Relaxed surfaces of RhRu3 (P63/mmc)

Miller indices refer to the conventional cell with roughly a = 2.7 Å, c = 17.4 Å. A slab's termination, or an adsorbate's site, needn't be the most stable one. Unless it was free, the lattice is the bulk crystal's, which may come from another functional.

A (0001) slab (2 Rh and 6 Ru atoms), relaxed in r2SCAN with the first 4 atoms held:
8
Lattice="2.6889 0 0 -1.3445 2.3287 0 0 0 29.5453" pbc="T T F"
Ru 1.344 0.776 11.549
Ru 0 1.552 13.656
Rh 0 0 15.889
Ru 1.344 0.776 18.121
Rh 0 0 7.267
Ru 0 1.552 9.431
Ru 0 1.552 20.243
Ru 1.344 0.776 22.29

A (10-10) slab (10 Rh and 30 Ru atoms), relaxed in r2SCAN:
40
Lattice="2.6889 0 0 0 17.3577 0 0 0 26.8396" pbc="T T F"
Ru 1.344 13.018 7.314
Ru 0 10.916 8.119
Ru 0 15.12 8.119
Rh 1.344 8.698 8.802
Rh 1.344 17.338 8.802
Ru 0 13.018 9.549
Ru 0 2.178 9.642
Ru 0 6.5 9.642
Ru 1.344 4.339 10.242
Ru 1.344 10.915 10.331
Ru 1.344 15.121 10.331
Rh 0 8.684 11.1
Rh 0 17.353 11.1
Ru 1.344 2.242 11.821
Ru 1.344 6.437 11.821
Ru 1.344 13.018 11.911
Ru 0 4.339 12.593
Ru 0 10.909 12.661
Ru 0 15.127 12.661
Rh 1.344 0 13.42
Rh 1.344 8.679 13.42
Ru 0 2.23 14.179
Ru 0 6.449 14.179
Ru 0 13.018 14.246
Ru 1.344 4.339 14.929
Ru 1.344 10.921 15.018
Ru 1.344 15.115 15.018
Rh 0 0.005 15.739
Rh 0 8.674 15.739
Ru 1.344 2.236 16.509
Ru 1.344 6.443 16.509
Ru 1.344 13.018 16.598
Ru 0 10.857 17.198
Ru 0 15.179 17.198
Ru 0 4.339 17.291
Rh 1.344 0.019 18.037
Rh 1.344 8.66 18.037
Ru 0 2.237 18.721
Ru 0 6.441 18.721
Ru 1.344 4.339 19.525
